Relaxed structures from a DFT study of these cases:
- dicarbonyl(methylcyclopentadienyl)(nitrosyl)molybdenum adsorbed on bare TiN(100)
- the reaction Mo(MeCp)(CO)2(NO) → O* + C8H7MoNO2* (Mo(MeCp)(CO)2(NO) = dicarbonyl(methylcyclopentadienyl)(nitrosyl)molybdenum) on bare TiN(100)
- the reaction Mo(MeCp)(CO)2(NO) → Mo(MeCp)(CO)(NO)* + CO* (Mo(MeCp)(CO)2(NO) = dicarbonyl(methylcyclopentadienyl)(nitrosyl)molybdenum) on bare TiN(100)
- the reaction Mo(MeCp)(CO)2(NO) → Mo(MeCp)(CO)2* + NO* (Mo(MeCp)(CO)2(NO) = dicarbonyl(methylcyclopentadienyl)(nitrosyl)molybdenum) on bare TiN(100)

They can include metastable forms and reference structures, such as a clean host or a free molecule. Learned potentials proposed many of the starting structures, and made any amorphous part.

A slab (C8H7MoN53O3Ti52), relaxed in r2SCAN+rVV10 with the first 52 atoms held:
124
Lattice="10.77 0 0 0 10.77 0 0 0 27.5" pbc="T T F"
N 0 0 6
Ti 2.071 0.414 6
N 4.142 0.828 6
Ti 6.214 1.243 6
N 8.285 1.657 6
Ti 10.356 2.071 6
N 1.657 2.485 6
Ti 3.728 2.9 6
N 5.799 3.314 6
Ti 7.87 3.728 6
N 9.942 4.142 6
Ti 1.243 4.557 6
N 3.314 4.971 6
Ti 5.385 5.385 6
N 7.456 5.799 6
Ti 9.527 6.214 6
N 0.828 6.628 6
Ti 2.9 7.042 6
N 4.971 7.456 6
Ti 7.042 7.87 6
N 9.113 8.285 6
Ti 0.414 8.699 6
N 2.485 9.113 6
Ti 4.557 9.527 6
N 6.628 9.942 6
Ti 8.699 10.356 6
Ti 0 0 8.112
N 2.071 0.414 8.112
Ti 4.142 0.828 8.112
N 6.214 1.243 8.112
Ti 8.285 1.657 8.112
N 10.356 2.071 8.112
Ti 1.657 2.485 8.112
N 3.728 2.9 8.112
Ti 5.799 3.314 8.112
N 7.87 3.728 8.112
Ti 9.942 4.142 8.112
N 1.243 4.557 8.112
Ti 3.314 4.971 8.112
N 5.385 5.385 8.112
Ti 7.456 5.799 8.112
N 9.527 6.214 8.112
Ti 0.828 6.628 8.112
N 2.9 7.042 8.112
Ti 4.971 7.456 8.112
N 7.042 7.87 8.112
Ti 9.113 8.285 8.112
N 0.414 8.699 8.112
Ti 2.485 9.113 8.112
N 4.557 9.527 8.112
Ti 6.628 9.942 8.112
N 8.699 10.356 8.112
N 10.765 0.004 10.247
Ti 2.043 0.414 10.227
N 4.142 0.83 10.241
Ti 6.25 1.261 10.219
Ti 10.319 2.067 10.248
N 1.653 2.484 10.246
Ti 3.749 2.901 10.226
Ti 7.882 3.697 10.241
Ti 1.238 4.549 10.22
N 3.316 4.969 10.24
Ti 5.395 5.366 10.227
N 7.461 5.792 10.243
Ti 9.53 6.199 10.23
N 0.829 6.629 10.239
Ti 2.902 7.042 10.224
N 4.973 7.452 10.238
Ti 7.044 7.871 10.22
N 9.111 8.29 10.245
Ti 0.408 8.713 10.229
N 2.481 9.115 10.238
Ti 4.55 9.531 10.222
N 6.63 9.944 10.242
Ti 8.706 10.394 10.234
N 8.285 1.659 10.29
N 5.807 3.311 10.255
N 9.945 4.14 10.256
Ti 4.137 0.822 12.227
Ti 1.672 2.482 12.233
Ti 3.313 4.972 12.233
Ti 7.456 5.802 12.235
Ti 0.833 6.633 12.231
Ti 4.97 7.454 12.232
Ti 9.114 8.275 12.233
Ti 2.483 9.117 12.233
Ti 6.626 9.925 12.225
N 6.182 1.198 12.277
N 10.37 2.087 12.336
N 7.893 3.773 12.293
Ti 9.975 4.161 12.314
N 8.679 10.339 12.346
Ti 10.764 10.768 12.329
N 2.078 0.414 12.364
N 3.72 2.895 12.386
Ti 5.763 3.32 12.375
N 1.262 4.563 12.359
N 5.383 5.395 12.383
N 9.531 6.227 12.373
N 2.901 7.044 12.384
N 7.04 7.869 12.389
N 0.414 8.689 12.366
N 4.553 9.524 12.387
Ti 8.229 1.679 12.661
N 7.303 2.293 14.311
O 6.196 2.97 14.334
O 10.673 0.069 14.474
O 10.098 4.136 14.615
C 9.765 0.76 14.871
C 9.54 3.271 15.203
H 4.94 1.302 15.575
H 5.442 10.37 15.588
Mo 8.467 1.78 15.787
C 5.283 0.483 16.211
H 4.483 0.25 16.918
C 6.534 0.863 16.932
H 7.73 9.755 16.898
C 7.643 0.019 17.2
H 6.186 3.006 17.443
C 6.825 2.137 17.498
C 8.613 0.759 17.935
C 8.107 2.072 18.109
H 9.56 0.385 18.291
H 8.605 2.88 18.624

A slab (C8H7MoN53O3Ti52), relaxed in r2SCAN+rVV10 with the first 52 atoms held:
124
Lattice="10.77 0 0 0 10.77 0 0 0 27.5" pbc="T T F"
N 0 0 6
Ti 2.071 0.414 6
N 4.142 0.828 6
Ti 6.214 1.243 6
N 8.285 1.657 6
Ti 10.356 2.071 6
N 1.657 2.485 6
Ti 3.728 2.9 6
N 5.799 3.314 6
Ti 7.87 3.728 6
N 9.942 4.142 6
Ti 1.243 4.557 6
N 3.314 4.971 6
Ti 5.385 5.385 6
N 7.456 5.799 6
Ti 9.527 6.214 6
N 0.828 6.628 6
Ti 2.9 7.042 6
N 4.971 7.456 6
Ti 7.042 7.87 6
N 9.113 8.285 6
Ti 0.414 8.699 6
N 2.485 9.113 6
Ti 4.557 9.527 6
N 6.628 9.942 6
Ti 8.699 10.356 6
Ti 0 0 8.112
N 2.071 0.414 8.112
Ti 4.142 0.828 8.112
N 6.214 1.243 8.112
Ti 8.285 1.657 8.112
N 10.356 2.071 8.112
Ti 1.657 2.485 8.112
N 3.728 2.9 8.112
Ti 5.799 3.314 8.112
N 7.87 3.728 8.112
Ti 9.942 4.142 8.112
N 1.243 4.557 8.112
Ti 3.314 4.971 8.112
N 5.385 5.385 8.112
Ti 7.456 5.799 8.112
N 9.527 6.214 8.112
Ti 0.828 6.628 8.112
N 2.9 7.042 8.112
Ti 4.971 7.456 8.112
N 7.042 7.87 8.112
Ti 9.113 8.285 8.112
N 0.414 8.699 8.112
Ti 2.485 9.113 8.112
N 4.557 9.527 8.112
Ti 6.628 9.942 8.112
N 8.699 10.356 8.112
Ti 2.073 0.415 10.222
N 4.147 0.83 10.243
Ti 6.235 1.208 10.234
N 8.284 1.651 10.248
Ti 10.337 2.063 10.231
N 1.655 2.485 10.238
Ti 3.734 2.908 10.219
N 5.802 3.313 10.247
Ti 7.87 3.708 10.228
N 9.938 4.141 10.24
Ti 1.241 4.555 10.224
N 3.315 4.974 10.24
Ti 5.385 5.414 10.229
N 7.455 5.804 10.247
Ti 9.52 6.22 10.229
N 0.831 6.629 10.238
Ti 2.915 7.046 10.225
Ti 7.039 7.909 10.239
Ti 0.399 8.698 10.219
N 2.489 9.115 10.238
Ti 4.598 9.523 10.219
Ti 8.665 10.348 10.249
N 10.762 10.766 10.245
N 4.976 7.462 10.256
N 9.112 8.285 10.254
N 6.63 9.941 10.289
Ti 0.013 0.007 12.234
Ti 4.137 0.845 12.227
Ti 1.657 2.487 12.23
Ti 5.798 3.327 12.233
Ti 9.938 4.14 12.233
Ti 3.315 4.967 12.236
Ti 7.454 5.799 12.235
Ti 0.836 6.623 12.229
Ti 2.475 9.117 12.223
N 6.188 1.251 12.347
Ti 8.277 1.653 12.329
N 7.079 7.842 12.301
Ti 9.152 8.278 12.308
N 4.515 9.557 12.276
N 8.719 10.348 12.335
N 2.07 0.418 12.387
N 10.368 2.072 12.368
N 3.726 2.905 12.388
N 7.867 3.735 12.364
N 1.242 4.554 12.384
N 5.385 5.377 12.385
N 9.535 6.199 12.369
N 2.89 7.042 12.384
Ti 4.937 7.443 12.384
N 0.432 8.7 12.354
Ti 6.583 9.895 12.684
O 5.177 7.93 14.344
N 5.946 8.976 14.329
O 8.216 1.558 14.477
O 9.313 8.334 14.611
C 7.648 0.566 14.867
C 8.446 8.926 15.163
Mo 6.896 9.867 15.788
H 4.106 9.118 16.795
H 4.732 0.96 16.982
C 5.007 9.528 17.225
C 5.344 0.132 17.306
H 6.13 7.696 17.824
C 6.083 8.772 17.752
C 6.648 0.221 17.878
H 7.195 1.132 18.072
C 7.112 9.679 18.153
H 8.759 8.347 18.503
H 9.163 10.059 18.657
C 8.388 9.315 18.841
H 8.233 9.254 19.922

A slab (C8H7MoN53O3Ti52), relaxed in r2SCAN+rVV10 with the first 52 atoms held:
124
Lattice="10.77 0 0 0 10.77 0 0 0 27.5" pbc="T T F"
N 0 0 6
Ti 2.071 0.414 6
N 4.142 0.828 6
Ti 6.214 1.243 6
N 8.285 1.657 6
Ti 10.356 2.071 6
N 1.657 2.485 6
Ti 3.728 2.9 6
N 5.799 3.314 6
Ti 7.87 3.728 6
N 9.942 4.142 6
Ti 1.243 4.557 6
N 3.314 4.971 6
Ti 5.385 5.385 6
N 7.456 5.799 6
Ti 9.527 6.214 6
N 0.828 6.628 6
Ti 2.9 7.042 6
N 4.971 7.456 6
Ti 7.042 7.87 6
N 9.113 8.285 6
Ti 0.414 8.699 6
N 2.485 9.113 6
Ti 4.557 9.527 6
N 6.628 9.942 6
Ti 8.699 10.356 6
Ti 0 0 8.112
N 2.071 0.414 8.112
Ti 4.142 0.828 8.112
N 6.214 1.243 8.112
Ti 8.285 1.657 8.112
N 10.356 2.071 8.112
Ti 1.657 2.485 8.112
N 3.728 2.9 8.112
Ti 5.799 3.314 8.112
N 7.87 3.728 8.112
Ti 9.942 4.142 8.112
N 1.243 4.557 8.112
Ti 3.314 4.971 8.112
N 5.385 5.385 8.112
Ti 7.456 5.799 8.112
N 9.527 6.214 8.112
Ti 0.828 6.628 8.112
N 2.9 7.042 8.112
Ti 4.971 7.456 8.112
N 7.042 7.87 8.112
Ti 9.113 8.285 8.112
N 0.414 8.699 8.112
Ti 2.485 9.113 8.112
N 4.557 9.527 8.112
Ti 6.628 9.942 8.112
N 8.699 10.356 8.112
N 10.765 0.004 10.246
Ti 2.042 0.414 10.226
N 4.142 0.83 10.24
Ti 6.251 1.262 10.219
Ti 10.318 2.067 10.247
N 1.653 2.484 10.246
Ti 3.75 2.901 10.225
Ti 7.881 3.696 10.242
Ti 1.238 4.549 10.22
N 3.316 4.969 10.24
Ti 5.395 5.365 10.228
N 7.461 5.791 10.244
Ti 9.53 6.199 10.23
N 0.828 6.629 10.239
Ti 2.902 7.042 10.224
N 4.973 7.452 10.238
Ti 7.044 7.87 10.221
N 9.111 8.29 10.246
Ti 0.408 8.713 10.229
N 2.481 9.115 10.238
Ti 4.55 9.53 10.222
N 6.63 9.944 10.243
Ti 8.706 10.394 10.234
N 8.285 1.659 10.289
N 5.807 3.311 10.256
N 9.944 4.14 10.256
Ti 4.136 0.822 12.225
Ti 1.672 2.483 12.233
Ti 3.314 4.972 12.234
Ti 7.455 5.802 12.236
Ti 0.833 6.633 12.231
Ti 4.97 7.455 12.232
Ti 9.114 8.274 12.234
Ti 2.484 9.117 12.233
Ti 6.627 9.926 12.225
N 6.185 1.198 12.278
N 10.371 2.089 12.334
N 7.893 3.772 12.297
Ti 9.976 4.162 12.313
N 8.679 10.338 12.346
Ti 10.764 10.768 12.326
N 2.078 0.414 12.363
N 3.72 2.895 12.384
Ti 5.763 3.316 12.381
N 1.262 4.564 12.359
N 5.383 5.394 12.383
N 9.531 6.228 12.373
N 2.901 7.044 12.384
N 7.04 7.869 12.388
N 0.414 8.689 12.366
N 4.552 9.524 12.388
Ti 8.23 1.679 12.675
N 7.295 2.296 14.321
O 6.182 2.96 14.341
O 10.671 0.069 14.467
O 10.091 4.155 14.618
C 9.763 0.775 14.841
C 9.537 3.287 15.205
H 6.954 9.172 15.74
Mo 8.478 1.78 15.781
H 8.632 8.974 16.259
H 5.668 0.715 16.446
C 7.638 9.287 16.583
C 6.598 0.872 16.974
C 7.649 10.694 17.084
H 7.313 8.598 17.368
C 6.983 2.071 17.63
H 6.396 2.973 17.701
C 8.702 0.554 17.813
H 9.648 0.097 18.065
C 8.296 1.875 18.139
H 8.876 2.599 18.69

A slab (C8H7MoN53O3Ti52), relaxed in r2SCAN+rVV10 with the first 52 atoms held:
124
Lattice="10.77 0 0 0 10.77 0 0 0 27.5" pbc="T T F"
N 0 0 6
Ti 2.071 0.414 6
N 4.142 0.828 6
Ti 6.214 1.243 6
N 8.285 1.657 6
Ti 10.356 2.071 6
N 1.657 2.485 6
Ti 3.728 2.9 6
N 5.799 3.314 6
Ti 7.87 3.728 6
N 9.942 4.142 6
Ti 1.243 4.557 6
N 3.314 4.971 6
Ti 5.385 5.385 6
N 7.456 5.799 6
Ti 9.527 6.214 6
N 0.828 6.628 6
Ti 2.9 7.042 6
N 4.971 7.456 6
Ti 7.042 7.87 6
N 9.113 8.285 6
Ti 0.414 8.699 6
N 2.485 9.113 6
Ti 4.557 9.527 6
N 6.628 9.942 6
Ti 8.699 10.356 6
Ti 0 0 8.112
N 2.071 0.414 8.112
Ti 4.142 0.828 8.112
N 6.214 1.243 8.112
Ti 8.285 1.657 8.112
N 10.356 2.071 8.112
Ti 1.657 2.485 8.112
N 3.728 2.9 8.112
Ti 5.799 3.314 8.112
N 7.87 3.728 8.112
Ti 9.942 4.142 8.112
N 1.243 4.557 8.112
Ti 3.314 4.971 8.112
N 5.385 5.385 8.112
Ti 7.456 5.799 8.112
N 9.527 6.214 8.112
Ti 0.828 6.628 8.112
N 2.9 7.042 8.112
Ti 4.971 7.456 8.112
N 7.042 7.87 8.112
Ti 9.113 8.285 8.112
N 0.414 8.699 8.112
Ti 2.485 9.113 8.112
N 4.557 9.527 8.112
Ti 6.628 9.942 8.112
N 8.699 10.356 8.112
N 0.002 0.005 10.241
Ti 2.071 0.452 10.22
Ti 6.205 1.231 10.232
N 8.293 1.659 10.246
Ti 10.397 2.084 10.236
Ti 3.692 2.93 10.211
N 5.8 3.312 10.241
Ti 7.881 3.725 10.217
N 9.949 4.148 10.244
Ti 1.27 4.547 10.234
Ti 5.346 5.389 10.226
N 7.452 5.797 10.243
Ti 9.544 6.22 10.224
Ti 2.902 6.999 10.236
Ti 7.022 7.867 10.233
N 9.109 8.287 10.239
Ti 0.421 8.7 10.22
Ti 4.555 9.497 10.237
N 6.624 9.937 10.244
Ti 8.696 10.361 10.23
N 4.142 0.827 10.254
N 1.66 2.491 10.278
N 3.31 4.97 10.277
N 0.829 6.631 10.253
N 4.964 7.447 10.258
N 2.486 9.11 10.25
Ti 0.009 0.004 12.229
Ti 8.269 1.652 12.238
N 3.793 2.908 12.228
Ti 5.825 3.317 12.222
Ti 9.94 4.143 12.233
Ti 7.467 5.801 12.228
Ti 9.108 8.291 12.231
Ti 2.494 9.107 12.234
Ti 6.617 9.935 12.244
N 2.07 0.374 12.308
Ti 4.134 0.833 12.257
N 1.199 4.595 12.263
N 5.402 5.353 12.302
Ti 0.804 6.665 12.327
N 2.879 7.044 12.315
N 0.406 8.722 12.35
N 6.216 1.241 12.393
N 10.378 2.079 12.397
N 7.879 3.724 12.388
N 9.508 6.217 12.359
Ti 4.965 7.419 12.358
N 7.044 7.864 12.376
N 4.545 9.529 12.387
N 8.697 10.362 12.388
Ti 3.272 4.898 12.63
Ti 1.712 2.516 12.694
N 2.276 3.401 14.294
O 2.552 2.05 14.379
O 0.789 6.799 14.524
O 4.828 7.03 14.458
C 4.098 6.074 14.675
C 1.601 6.02 14.949
Mo 2.938 4.844 15.562
H 6.368 5.408 16.687
H 5.065 2.941 16.802
H 2.486 2.261 17.096
C 4.268 3.594 17.128
C 2.911 3.229 17.315
H 5.497 6.82 17.284
C 4.403 4.983 17.437
C 5.678 5.759 17.456
C 2.197 4.372 17.748
C 3.121 5.458 17.826
H 1.143 4.416 17.976
H 2.893 6.467 18.135
H 6.172 5.651 18.425

A slab (C8H7MoN53O3Ti52), relaxed in r2SCAN+rVV10 with the first 52 atoms held:
124
Lattice="10.77 0 0 0 10.77 0 0 0 27.5" pbc="T T F"
N 0 0 6
Ti 2.071 0.414 6
N 4.142 0.828 6
Ti 6.214 1.243 6
N 8.285 1.657 6
Ti 10.356 2.071 6
N 1.657 2.485 6
Ti 3.728 2.9 6
N 5.799 3.314 6
Ti 7.87 3.728 6
N 9.942 4.142 6
Ti 1.243 4.557 6
N 3.314 4.971 6
Ti 5.385 5.385 6
N 7.456 5.799 6
Ti 9.527 6.214 6
N 0.828 6.628 6
Ti 2.9 7.042 6
N 4.971 7.456 6
Ti 7.042 7.87 6
N 9.113 8.285 6
Ti 0.414 8.699 6
N 2.485 9.113 6
Ti 4.557 9.527 6
N 6.628 9.942 6
Ti 8.699 10.356 6
Ti 0 0 8.112
N 2.071 0.414 8.112
Ti 4.142 0.828 8.112
N 6.214 1.243 8.112
Ti 8.285 1.657 8.112
N 10.356 2.071 8.112
Ti 1.657 2.485 8.112
N 3.728 2.9 8.112
Ti 5.799 3.314 8.112
N 7.87 3.728 8.112
Ti 9.942 4.142 8.112
N 1.243 4.557 8.112
Ti 3.314 4.971 8.112
N 5.385 5.385 8.112
Ti 7.456 5.799 8.112
N 9.527 6.214 8.112
Ti 0.828 6.628 8.112
N 2.9 7.042 8.112
Ti 4.971 7.456 8.112
N 7.042 7.87 8.112
Ti 9.113 8.285 8.112
N 0.414 8.699 8.112
Ti 2.485 9.113 8.112
N 4.557 9.527 8.112
Ti 6.628 9.942 8.112
N 8.699 10.356 8.112
Ti 2.071 0.412 10.224
N 4.144 0.833 10.237
Ti 6.213 1.272 10.226
N 8.283 1.661 10.246
Ti 10.348 2.076 10.22
N 1.658 2.485 10.239
Ti 3.742 2.906 10.229
N 5.803 3.319 10.246
Ti 7.866 3.766 10.248
Ti 1.228 4.554 10.23
N 3.319 4.973 10.246
Ti 5.424 5.378 10.234
Ti 9.495 6.203 10.242
N 0.821 6.623 10.244
Ti 2.9 7.04 10.221
N 4.973 7.454 10.243
Ti 7.061 7.833 10.219
Ti 0.394 8.688 10.228
N 2.481 9.11 10.238
Ti 4.56 9.534 10.222
N 6.629 9.942 10.24
Ti 8.7 10.334 10.225
N 10.768 10.768 10.24
N 9.939 4.14 10.256
N 7.458 5.799 10.29
N 9.11 8.277 10.256
Ti 0.002 0 12.233
Ti 4.146 0.83 12.232
Ti 8.282 1.642 12.233
Ti 1.663 2.481 12.231
Ti 3.303 4.97 12.234
Ti 0.831 6.629 12.236
Ti 4.955 7.457 12.225
Ti 2.484 9.114 12.231
Ti 6.621 9.949 12.225
Ti 5.798 3.321 12.326
N 7.888 3.713 12.335
Ti 9.961 4.108 12.312
N 5.368 5.405 12.346
N 9.57 6.191 12.298
N 6.997 7.899 12.278
N 2.073 0.413 12.384
N 6.214 1.236 12.363
N 10.363 2.052 12.358
N 3.719 2.9 12.367
N 1.257 4.553 12.372
N 2.898 7.044 12.389
Ti 9.114 8.322 12.381
N 0.423 8.702 12.384
N 4.553 9.532 12.388
N 8.694 10.364 12.384
Ti 7.479 5.855 12.675
N 8.097 6.79 14.323
O 8.758 7.905 14.343
O 5.868 3.415 14.47
O 9.958 3.983 14.617
C 6.575 4.323 14.842
C 9.089 4.541 15.199
Mo 7.589 5.603 15.781
H 4.046 6.615 15.956
H 6.187 8.275 16.427
H 4.112 4.977 16.616
C 4.315 6.026 16.835
C 6.521 7.402 16.97
C 5.747 6.236 17.207
C 7.814 7.219 17.533
H 8.629 7.925 17.49
H 3.656 6.331 17.652
C 6.576 5.322 17.922
C 7.849 5.927 18.115
H 6.28 4.337 18.253
H 8.69 5.483 18.625

A slab (C8H7MoN53O3Ti52), relaxed in r2SCAN+rVV10 with the first 52 atoms held:
124
Lattice="10.77 0 0 0 10.77 0 0 0 27.5" pbc="T T F"
N 0 0 6
Ti 2.071 0.414 6
N 4.142 0.828 6
Ti 6.214 1.243 6
N 8.285 1.657 6
Ti 10.356 2.071 6
N 1.657 2.485 6
Ti 3.728 2.9 6
N 5.799 3.314 6
Ti 7.87 3.728 6
N 9.942 4.142 6
Ti 1.243 4.557 6
N 3.314 4.971 6
Ti 5.385 5.385 6
N 7.456 5.799 6
Ti 9.527 6.214 6
N 0.828 6.628 6
Ti 2.9 7.042 6
N 4.971 7.456 6
Ti 7.042 7.87 6
N 9.113 8.285 6
Ti 0.414 8.699 6
N 2.485 9.113 6
Ti 4.557 9.527 6
N 6.628 9.942 6
Ti 8.699 10.356 6
Ti 0 0 8.112
N 2.071 0.414 8.112
Ti 4.142 0.828 8.112
N 6.214 1.243 8.112
Ti 8.285 1.657 8.112
N 10.356 2.071 8.112
Ti 1.657 2.485 8.112
N 3.728 2.9 8.112
Ti 5.799 3.314 8.112
N 7.87 3.728 8.112
Ti 9.942 4.142 8.112
N 1.243 4.557 8.112
Ti 3.314 4.971 8.112
N 5.385 5.385 8.112
Ti 7.456 5.799 8.112
N 9.527 6.214 8.112
Ti 0.828 6.628 8.112
N 2.9 7.042 8.112
Ti 4.971 7.456 8.112
N 7.042 7.87 8.112
Ti 9.113 8.285 8.112
N 0.414 8.699 8.112
Ti 2.485 9.113 8.112
N 4.557 9.527 8.112
Ti 6.628 9.942 8.112
N 8.699 10.356 8.112
N 0.001 0.002 10.241
Ti 2.074 0.412 10.228
N 4.144 0.826 10.239
Ti 6.212 1.245 10.223
N 8.284 1.658 10.24
Ti 10.352 2.088 10.22
N 1.656 2.486 10.239
Ti 3.724 2.903 10.225
N 5.804 3.319 10.245
Ti 7.893 3.749 10.229
Ti 1.213 4.554 10.223
N 3.311 4.971 10.241
Ti 5.401 5.4 10.226
Ti 9.513 6.203 10.246
N 0.827 6.627 10.243
Ti 2.913 7.043 10.231
Ti 7.049 7.857 10.238
Ti 0.405 8.691 10.226
N 2.486 9.11 10.242
Ti 4.565 9.511 10.231
N 6.631 9.939 10.239
Ti 8.703 10.344 10.228
N 9.938 4.145 10.269
N 7.457 5.801 10.266
N 4.976 7.454 10.251
N 9.114 8.28 10.252
Ti 4.145 0.829 12.234
Ti 8.281 1.653 12.23
Ti 1.661 2.484 12.233
Ti 5.795 3.31 12.235
Ti 3.317 4.97 12.229
Ti 0.825 6.629 12.236
Ti 2.49 9.111 12.237
Ti 6.628 9.94 12.232
Ti 0.005 10.767 12.232
N 7.849 3.718 12.335
N 5.374 5.361 12.32
Ti 7.455 5.801 12.336
N 9.534 6.23 12.337
Ti 4.961 7.453 12.333
N 7.051 7.888 12.317
Ti 9.123 8.314 12.321
N 2.074 0.414 12.386
N 6.213 1.243 12.384
N 10.362 2.052 12.352
N 3.726 2.898 12.388
N 1.253 4.555 12.366
N 2.895 7.037 12.38
N 0.429 8.705 12.369
N 4.557 9.535 12.38
N 8.7 10.371 12.37
Ti 9.943 4.129 12.464
O 9.705 4.204 14.354
O 5.291 7.217 14.451
O 9.063 8.253 14.543
C 6.244 6.573 14.818
C 8.547 7.329 15.087
N 8.915 4.57 15.272
Mo 7.667 5.836 15.882
H 5.047 4.989 17.333
C 6.038 5.319 17.605
H 5.819 7.538 17.688
H 7.179 3.406 17.778
C 6.439 6.664 17.817
C 7.157 4.48 17.867
H 8.291 8.759 17.988
C 7.821 6.672 18.134
C 8.25 5.31 18.188
H 9.69 7.717 18.259
H 9.258 4.983 18.394
C 8.639 7.865 18.506
H 8.571 8.052 19.581

A slab (C8H7MoN53O3Ti52), relaxed in r2SCAN+rVV10 with the first 52 atoms held:
124
Lattice="10.77 0 0 0 10.77 0 0 0 27.5" pbc="T T F"
N 0 0 6
Ti 2.071 0.414 6
N 4.142 0.828 6
Ti 6.214 1.243 6
N 8.285 1.657 6
Ti 10.356 2.071 6
N 1.657 2.485 6
Ti 3.728 2.9 6
N 5.799 3.314 6
Ti 7.87 3.728 6
N 9.942 4.142 6
Ti 1.243 4.557 6
N 3.314 4.971 6
Ti 5.385 5.385 6
N 7.456 5.799 6
Ti 9.527 6.214 6
N 0.828 6.628 6
Ti 2.9 7.042 6
N 4.971 7.456 6
Ti 7.042 7.87 6
N 9.113 8.285 6
Ti 0.414 8.699 6
N 2.485 9.113 6
Ti 4.557 9.527 6
N 6.628 9.942 6
Ti 8.699 10.356 6
Ti 0 0 8.112
N 2.071 0.414 8.112
Ti 4.142 0.828 8.112
N 6.214 1.243 8.112
Ti 8.285 1.657 8.112
N 10.356 2.071 8.112
Ti 1.657 2.485 8.112
N 3.728 2.9 8.112
Ti 5.799 3.314 8.112
N 7.87 3.728 8.112
Ti 9.942 4.142 8.112
N 1.243 4.557 8.112
Ti 3.314 4.971 8.112
N 5.385 5.385 8.112
Ti 7.456 5.799 8.112
N 9.527 6.214 8.112
Ti 0.828 6.628 8.112
N 2.9 7.042 8.112
Ti 4.971 7.456 8.112
N 7.042 7.87 8.112
Ti 9.113 8.285 8.112
N 0.414 8.699 8.112
Ti 2.485 9.113 8.112
N 4.557 9.527 8.112
Ti 6.628 9.942 8.112
N 8.699 10.356 8.112
Ti 2.123 0.455 10.24
N 4.145 0.822 10.212
Ti 6.161 1.215 10.217
N 8.285 1.655 10.248
Ti 10.395 2.079 10.222
Ti 3.716 2.882 10.248
N 5.804 3.307 10.234
Ti 7.876 3.725 10.208
N 9.946 4.148 10.239
Ti 1.275 4.559 10.226
Ti 5.334 5.379 10.224
N 7.447 5.796 10.242
Ti 9.539 6.228 10.22
N 0.826 6.642 10.245
Ti 2.907 7.009 10.246
Ti 7.013 7.86 10.239
N 9.107 8.289 10.24
Ti 0.424 8.71 10.226
N 6.623 9.933 10.246
Ti 8.693 10.356 10.231
N 0.014 0.011 10.255
N 1.664 2.496 10.275
N 3.31 4.961 10.277
N 4.961 7.452 10.271
N 2.486 9.116 10.259
Ti 4.545 9.539 10.255
Ti 0 0.021 12.243
Ti 8.293 1.651 12.229
N 3.848 2.868 12.239
Ti 5.819 3.303 12.213
Ti 9.916 4.145 12.222
N 1.156 4.63 12.225
Ti 7.465 5.803 12.226
Ti 9.113 8.295 12.232
Ti 2.488 9.13 12.245
Ti 6.621 9.924 12.243
N 6.25 1.231 12.336
N 5.392 5.344 12.307
Ti 0.816 6.638 12.313
N 2.877 7.048 12.321
N 0.405 8.732 12.343
N 2.062 0.411 12.373
N 10.364 2.083 12.391
N 7.875 3.721 12.378
N 9.504 6.218 12.361
Ti 4.952 7.391 12.373
N 7.038 7.856 12.384
N 4.555 9.504 12.358
N 8.698 10.36 12.386
Ti 1.699 2.556 12.495
Ti 3.239 4.866 12.665
Ti 4.175 0.817 12.87
N 2.344 3.534 14.024
O 4.233 0.838 14.508
O 4.765 6.955 14.498
O 0.802 6.893 14.61
C 4.041 5.998 14.704
C 1.552 6.038 14.961
Mo 2.851 4.69 15.445
H 2.45 1.875 16.513
H 4.961 2.698 16.471
C 2.792 2.814 16.921
C 4.136 3.263 16.881
H 6.179 5.168 16.903
C 4.192 4.575 17.443
C 2.001 3.841 17.487
H 5.213 6.455 17.626
H 0.936 3.81 17.658
C 5.426 5.387 17.661
C 2.872 4.93 17.813
H 2.578 5.866 18.264
H 5.861 5.16 18.638
